Relaxed structures from a DFT study of these cases:
- Ni (Fm-3m)
- pseudomorphic Ni on Rh(110)

They can include metastable forms and reference structures, such as a clean host or a free molecule. Learned potentials proposed many of the starting structures, and made any amorphous part.

Whole layers (NiRh11, net moment 3 μB), relaxed in r2SCAN+rVV10 with the first 3 atoms held:
12
Lattice="2.6787 0 0 0 3.7882 0 0 0 35.4" pbc="T T F"
Rh 0 0 2
Rh 1.339 1.894 3.339
Rh 0 0 4.679
Rh 1.339 1.894 6.033
Rh 0 0 7.347
Rh 1.339 1.894 8.687
Rh 0 0 10.036
Rh 1.339 1.894 11.357
Rh 0 0 12.704
Rh 1.339 1.894 14.043
Rh 0 0 15.426
Ni 1.339 1.894 16.499

Whole layers (NiRh11, net moment 1 μB), relaxed in PBEsol with the first 3 atoms held:
12
Lattice="2.673 0 0 0 3.7802 0 0 0 35.3253" pbc="T T F"
Rh 0 0 1.996
Rh 1.337 1.89 3.332
Rh 0 0 4.669
Rh 1.337 1.89 6.014
Rh 0 0 7.33
Rh 1.337 1.89 8.665
Rh 0 0 10.011
Rh 1.337 1.89 11.345
Rh 0 0 12.672
Rh 1.337 1.89 13.996
Rh 0 0 15.385
Ni 1.337 1.89 16.435

Whole layers (NiRh11, net moment 1.1 μB), relaxed in rev-vdW-DF2 with the first 3 atoms held:
12
Lattice="2.6953 0 0 0 3.8117 0 0 0 35.6195" pbc="T T F"
Rh 0 0 2.012
Rh 1.348 1.906 3.36
Rh 0 0 4.708
Rh 1.348 1.906 6.066
Rh 0 0 7.392
Rh 1.348 1.906 8.738
Rh 0 0 10.096
Rh 1.348 1.906 11.439
Rh 0 0 12.778
Rh 1.348 1.906 14.115
Rh 0 0 15.513
Ni 1.348 1.906 16.583

Whole layers (NiRh11, net moment 1.6 μB), relaxed in RPBE with the first 3 atoms held:
12
Lattice="2.725 0 0 0 3.8538 0 0 0 36.0131" pbc="T T F"
Rh 0 0 2.035
Rh 1.363 1.927 3.397
Rh 0 0 4.76
Rh 1.363 1.927 6.135
Rh 0 0 7.473
Rh 1.363 1.927 8.832
Rh 0 0 10.207
Rh 1.363 1.927 11.562
Rh 0 0 12.917
Rh 1.363 1.927 14.275
Rh 0 0 15.685
Ni 1.363 1.927 16.775

Whole layers (Ni2Rh11, net moment 1.6 μB), relaxed in PBEsol with the first 3 atoms held:
13
Lattice="2.673 0 0 0 3.7802 0 0 0 35.3253" pbc="T T F"
Rh 0 0 1.996
Rh 1.337 1.89 3.332
Rh 0 0 4.669
Rh 1.337 1.89 6.015
Rh 0 0 7.32
Rh 1.337 1.89 8.673
Rh 0 0 10.002
Rh 1.337 1.89 11.335
Rh 0.001 0 12.687
Rh 1.337 1.89 14.019
Rh 0 0 15.332
Ni 1.339 1.89 16.643
Ni 0.004 0 17.662

Whole layers (Ni2Rh11, net moment 1.7 μB), relaxed in rev-vdW-DF2 with the first 3 atoms held:
13
Lattice="2.6953 0 0 0 3.8117 0 0 0 35.6195" pbc="T T F"
Rh 0 0 2.012
Rh 1.348 1.906 3.36
Rh 0 0 4.708
Rh 1.348 1.906 6.067
Rh 0 0 7.382
Rh 1.348 1.906 8.746
Rh 0.001 0 10.086
Rh 1.349 1.906 11.43
Rh 0.002 0 12.794
Rh 1.35 1.906 14.137
Rh 0.002 0 15.464
Ni 1.351 1.906 16.786
Ni 0.005 0 17.823

Whole layers (Ni2Rh11, net moment 2.1 μB), relaxed in RPBE with the first 3 atoms held:
13
Lattice="2.725 0 0 0 3.8538 0 0 0 36.0131" pbc="T T F"
Rh 0 0 2.035
Rh 1.363 1.927 3.397
Rh 0 0 4.76
Rh 1.363 1.927 6.135
Rh 0.001 0 7.462
Rh 1.363 1.927 8.84
Rh 0.001 0 10.195
Rh 1.363 1.927 11.554
Rh 0 0 12.93
Rh 1.362 1.927 14.29
Rh 0 0 15.639
Ni 1.367 1.927 16.975
Ni 0.009 0 18.033

Whole layers (Ni2Rh11, net moment 3.6 μB), relaxed in r2SCAN+rVV10 with the first 3 atoms held:
13
Lattice="2.6787 0 0 0 3.7882 0 0 0 35.4" pbc="T T F"
Rh 0 0 2
Rh 1.339 1.894 3.339
Rh 0 0 4.679
Rh 1.339 1.894 6.031
Rh 0 0 7.34
Rh 1.339 1.894 8.69
Rh 0 0 10.027
Rh 1.339 1.894 11.358
Rh 0 0 12.703
Rh 1.339 1.894 14.059
Rh 0 0 15.394
Ni 1.34 1.894 16.668
Ni 2.678 0 17.751

Whole layers (Ni2Rh11, net moment 3.8 μB), relaxed in r2SCAN+rVV10 with the first 3 atoms held:
13
Lattice="2.6787 0 0 0 3.7882 0 0 0 35.4" pbc="T T F"
Rh 0 0 2
Rh 1.339 1.894 3.339
Rh 0 0 4.679
Rh 1.339 1.894 6.03
Rh 0 0 7.339
Rh 1.339 1.894 8.691
Rh 0 0 10.029
Rh 1.339 1.894 11.352
Rh 0 0 12.716
Rh 1.339 1.894 14.014
Rh 0 0 15.458
Ni 1.339 1.894 16.502
Ni 1.339 0 17.749

Whole layers (Ni2Rh11, net moment 4 μB), relaxed in r2SCAN+rVV10 with the first 3 atoms held:
13
Lattice="2.6787 0 0 0 3.7882 0 0 0 35.4" pbc="T T F"
Rh 0 0 2
Rh 1.339 1.894 3.339
Rh 0 0 4.679
Rh 1.339 1.894 6.033
Rh 0 0 7.338
Rh 1.339 1.894 8.696
Rh 0 0 10.026
Rh 1.339 1.894 11.356
Rh 0 0 12.703
Rh 1.339 1.894 14.061
Rh 0 0 15.331
Ni 0 1.894 16.898
Ni 1.339 0 17.458

Whole layers (Ni2Rh11, net moment 3.5 μB), relaxed in r2SCAN+rVV10 with the first 3 atoms held:
13
Lattice="2.6787 0 0 0 3.7882 0 0 0 35.4" pbc="T T F"
Rh 0 0 2
Rh 1.339 1.894 3.339
Rh 0 0 4.679
Rh 1.339 1.894 6.033
Rh 0 0 7.337
Rh 1.339 1.894 8.696
Rh 0 0 10.027
Rh 1.339 1.894 11.358
Rh 0 0 12.704
Rh 1.339 1.894 14.074
Rh 0 0 15.319
Ni 0 1.894 16.738
Ni 0 0 17.897

Whole layers (Ni3Rh11, net moment 2.4 μB), relaxed in PBEsol with the first 3 atoms held:
14
Lattice="2.673 0 0 0 3.7802 0 0 0 35.3253" pbc="T T F"
Rh 0 0 1.996
Rh 1.337 1.89 3.332
Rh 0 0 4.669
Rh 1.337 1.89 6.018
Rh 0 0 7.322
Rh 1.337 1.89 8.666
Rh 0 0 10.011
Rh 1.336 1.89 11.33
Rh 2.673 0 12.681
Rh 1.336 1.89 14.025
Rh 2.672 0 15.347
Ni 1.336 1.89 16.539
Ni 2.661 0 17.859
Ni 1.321 1.89 18.778

Whole layers (Ni3Rh11, net moment 2.4 μB), relaxed in rev-vdW-DF2 with the first 3 atoms held:
14
Lattice="2.6953 0 0 0 3.8117 0 0 0 35.6195" pbc="T T F"
Rh 0 0 2.012
Rh 1.348 1.906 3.36
Rh 0 0 4.708
Rh 1.348 1.906 6.07
Rh 0 0 7.384
Rh 1.348 1.906 8.738
Rh 0 0 10.095
Rh 1.348 1.906 11.424
Rh 0 0 12.787
Rh 1.348 1.906 14.142
Rh 0 0 15.477
Ni 1.348 1.906 16.68
Ni 0.002 0 18.012
Ni 1.351 1.906 18.947

Whole layers (Ni3Rh11, net moment 2.7 μB), relaxed in RPBE with the first 3 atoms held:
14
Lattice="2.725 0 0 0 3.8538 0 0 0 36.0131" pbc="T T F"
Rh 0 0 2.035
Rh 1.363 1.927 3.397
Rh 0 0 4.76
Rh 1.362 1.927 6.138
Rh 2.723 0.001 7.465
Rh 1.36 1.928 8.834
Rh 2.722 0.001 10.206
Rh 1.359 1.928 11.548
Rh 2.722 0 12.927
Rh 1.36 1.927 14.298
Rh 2.723 0 15.647
Ni 1.362 1.927 16.883
Ni 0.009 0 18.221
Ni 1.374 1.927 19.187

Whole layers (Ni3Rh11, net moment 4.6 μB), relaxed in r2SCAN+rVV10 with the first 3 atoms held:
14
Lattice="2.6787 0 0 0 3.7882 0 0 0 35.4" pbc="T T F"
Rh 0 0 2
Rh 1.339 1.894 3.339
Rh 0 0 4.679
Rh 1.34 1.894 6.031
Rh 0.001 0 7.343
Rh 1.341 1.894 8.687
Rh 0.001 3.788 10.034
Rh 1.341 1.893 11.358
Rh 0.001 3.787 12.716
Rh 1.34 1.893 14.028
Rh 0.001 3.787 15.446
Ni 1.341 1.893 16.499
Ni 1.347 3.787 17.853
Ni 0.007 1.893 18.508

Whole layers (Ni3Rh11, net moment 4.7 μB), relaxed in r2SCAN+rVV10 with the first 3 atoms held:
14
Lattice="2.6787 0 0 0 3.7882 0 0 0 35.4" pbc="T T F"
Rh 0 0 2
Rh 1.339 1.894 3.339
Rh 0 0 4.679
Rh 1.339 1.894 6.03
Rh 0 0 7.343
Rh 1.339 1.894 8.685
Rh 0 0 10.031
Rh 1.339 1.894 11.354
Rh 0 0 12.717
Rh 1.339 1.894 14.033
Rh 0 0 15.457
Ni 1.339 1.894 16.511
Ni 1.339 0 17.766
Ni 1.339 1.894 18.95

Whole layers (Ni3Rh11, net moment 4.7 μB), relaxed in r2SCAN+rVV10 with the first 3 atoms held:
14
Lattice="2.6787 0 0 0 3.7882 0 0 0 35.4" pbc="T T F"
Rh 0 0 2
Rh 1.339 1.894 3.339
Rh 0 0 4.679
Rh 1.339 1.894 6.033
Rh 0 0 7.341
Rh 1.339 1.894 8.695
Rh 0 0 10.029
Rh 1.339 1.894 11.364
Rh 0 0 12.703
Rh 1.339 1.894 14.065
Rh 0 0 15.324
Ni 0 1.894 16.886
Ni 1.339 0 17.515
Ni 1.339 1.894 18.893

Whole layers (Ni3Rh11, net moment 4.8 μB), relaxed in r2SCAN+rVV10 with the first 3 atoms held:
14
Lattice="2.6787 0 0 0 3.7882 0 0 0 35.4" pbc="T T F"
Rh 0 0 2
Rh 1.339 1.894 3.339
Rh 0 0 4.679
Rh 1.338 1.895 6.03
Rh 2.676 0.002 7.343
Rh 1.336 1.896 8.685
Rh 2.675 0.002 10.03
Rh 1.335 1.895 11.36
Rh 2.674 0.001 12.701
Rh 1.335 1.894 14.055
Rh 2.674 0 15.403
Ni 1.335 1.893 16.585
Ni 2.673 0.001 17.905
Ni 1.333 1.896 18.866

Whole layers (Ni3Rh11, net moment 4.6 μB), relaxed in r2SCAN+rVV10 with the first 3 atoms held:
14
Lattice="2.6787 0 0 0 3.7882 0 0 0 35.4" pbc="T T F"
Rh 0 0 2
Rh 1.339 1.894 3.339
Rh 0 0 4.679
Rh 1.339 1.894 6.034
Rh 0 0 7.34
Rh 1.339 1.894 8.691
Rh 0 0 10.031
Rh 1.339 1.895 11.363
Rh 0 0.001 12.693
Rh 1.339 1.896 14.089
Rh 0 0.002 15.304
Ni 0 1.897 16.702
Ni 0 0.003 18.102
Ni 1.339 1.898 18.612

Whole layers (Ni3Rh11, net moment 4.6 μB), relaxed in r2SCAN+rVV10 with the first 3 atoms held:
14
Lattice="2.6787 0 0 0 3.7882 0 0 0 35.4" pbc="T T F"
Rh 0 0 2
Rh 1.339 1.894 3.339
Rh 0 0 4.679
Rh 1.339 1.894 6.033
Rh 0 0 7.344
Rh 1.339 1.894 8.694
Rh 0 0 10.028
Rh 1.339 1.894 11.365
Rh 0 0 12.691
Rh 1.339 1.894 14.085
Rh 0 0 15.322
Ni 0 1.894 16.752
Ni 0 0 17.965
Ni 0 1.894 19.128

Whole layers (Ni3Rh11, net moment 2.4 μB), relaxed in PBEsol with the first 3 atoms held:
14
Lattice="2.673 0 0 0 3.7802 0 0 0 35.3253" pbc="T T F"
Rh 0 0 1.996
Rh 1.337 1.89 3.332
Rh 0 0 4.669
Rh 1.337 1.89 6.018
Rh 0.001 0 7.324
Rh 1.338 1.89 8.668
Rh 0.002 3.78 10.013
Rh 1.338 1.89 11.331
Rh 2.673 3.78 12.689
Rh 1.335 1.89 13.997
Rh 2.671 0 15.397
Ni 1.335 1.89 16.454
Ni 1.336 0 17.838
Ni 2.672 1.89 18.433

Whole layers (Ni3Rh11, net moment 2.4 μB), relaxed in rev-vdW-DF2 with the first 3 atoms held:
14
Lattice="2.6953 0 0 0 3.8117 0 0 0 35.6195" pbc="T T F"
Rh 0 0 2.012
Rh 1.348 1.906 3.36
Rh 0 0 4.708
Rh 1.348 1.906 6.07
Rh 0 0 7.385
Rh 1.348 1.906 8.74
Rh 0 0 10.097
Rh 1.348 1.906 11.424
Rh 0 0 12.795
Rh 1.348 1.906 14.115
Rh 0 0 15.524
Ni 1.348 1.906 16.595
Ni 1.35 0 17.996
Ni 0.002 1.906 18.602

Whole layers (Ni3Rh11, net moment 2.8 μB), relaxed in RPBE with the first 3 atoms held:
14
Lattice="2.725 0 0 0 3.8538 0 0 0 36.0131" pbc="T T F"
Rh 0 0 2.035
Rh 1.363 1.927 3.397
Rh 0 0 4.76
Rh 1.363 1.927 6.138
Rh 0 0 7.466
Rh 1.362 1.927 8.836
Rh 0 0 10.208
Rh 1.363 1.927 11.55
Rh 0 0 12.935
Rh 1.363 1.927 14.271
Rh 0 0 15.697
Ni 1.363 1.927 16.789
Ni 1.365 0 18.211
Ni 0.001 1.927 18.834

Whole layers (NiRh11, net moment 4.3 μB), relaxed in r2SCAN+rVV10 with the first 3 atoms held:
12
Lattice="2.6787 0 0 0 3.7882 0 0 0 35.4" pbc="T T F"
Rh 0 0 2
Rh 1.339 1.894 3.339
Rh 0 0 4.679
Rh 1.339 1.894 6.028
Rh 0 0 7.351
Rh 1.339 1.894 8.682
Rh 0 0 10.031
Rh 1.339 1.894 11.377
Rh 0 0 12.708
Rh 1.339 1.894 14.038
Ni 0 0 15.394
Rh 1.339 1.894 16.515

Whole layers (NiRh11, net moment 1.4 μB), relaxed in PBEsol with the first 3 atoms held:
12
Lattice="2.673 0 0 0 3.7802 0 0 0 35.3253" pbc="T T F"
Rh 0 0 1.996
Rh 1.337 1.89 3.332
Rh 0 0 4.669
Rh 1.337 1.89 6.011
Rh 0 0 7.331
Rh 1.337 1.89 8.659
Rh 0 0 10.007
Rh 1.337 1.89 11.352
Rh 0 0 12.68
Rh 1.337 1.89 14.001
Ni 0 0 15.325
Rh 1.337 1.89 16.457

Whole layers (NiRh11, net moment 1.7 μB), relaxed in rev-vdW-DF2 with the first 3 atoms held:
12
Lattice="2.6953 0 0 0 3.8117 0 0 0 35.6195" pbc="T T F"
Rh 0 0 2.012
Rh 1.348 1.906 3.36
Rh 0 0 4.708
Rh 1.348 1.906 6.063
Rh 0 0 7.392
Rh 1.348 1.906 8.731
Rh 0 0 10.09
Rh 1.348 1.906 11.446
Rh 0 0 12.785
Rh 1.348 1.906 14.117
Ni 0 0 15.461
Rh 1.348 1.906 16.603

Whole layers (NiRh11, net moment 2.4 μB), relaxed in RPBE with the first 3 atoms held:
12
Lattice="2.725 0 0 0 3.8538 0 0 0 36.0131" pbc="T T F"
Rh 0 0 2.035
Rh 1.363 1.927 3.397
Rh 0 0 4.76
Rh 1.363 1.927 6.132
Rh 0 0 7.474
Rh 1.363 1.927 8.827
Rh 0 0 10.202
Rh 1.363 1.927 11.573
Rh 0 0 12.924
Rh 1.363 1.927 14.275
Ni 0 0 15.653
Rh 1.363 1.927 16.799
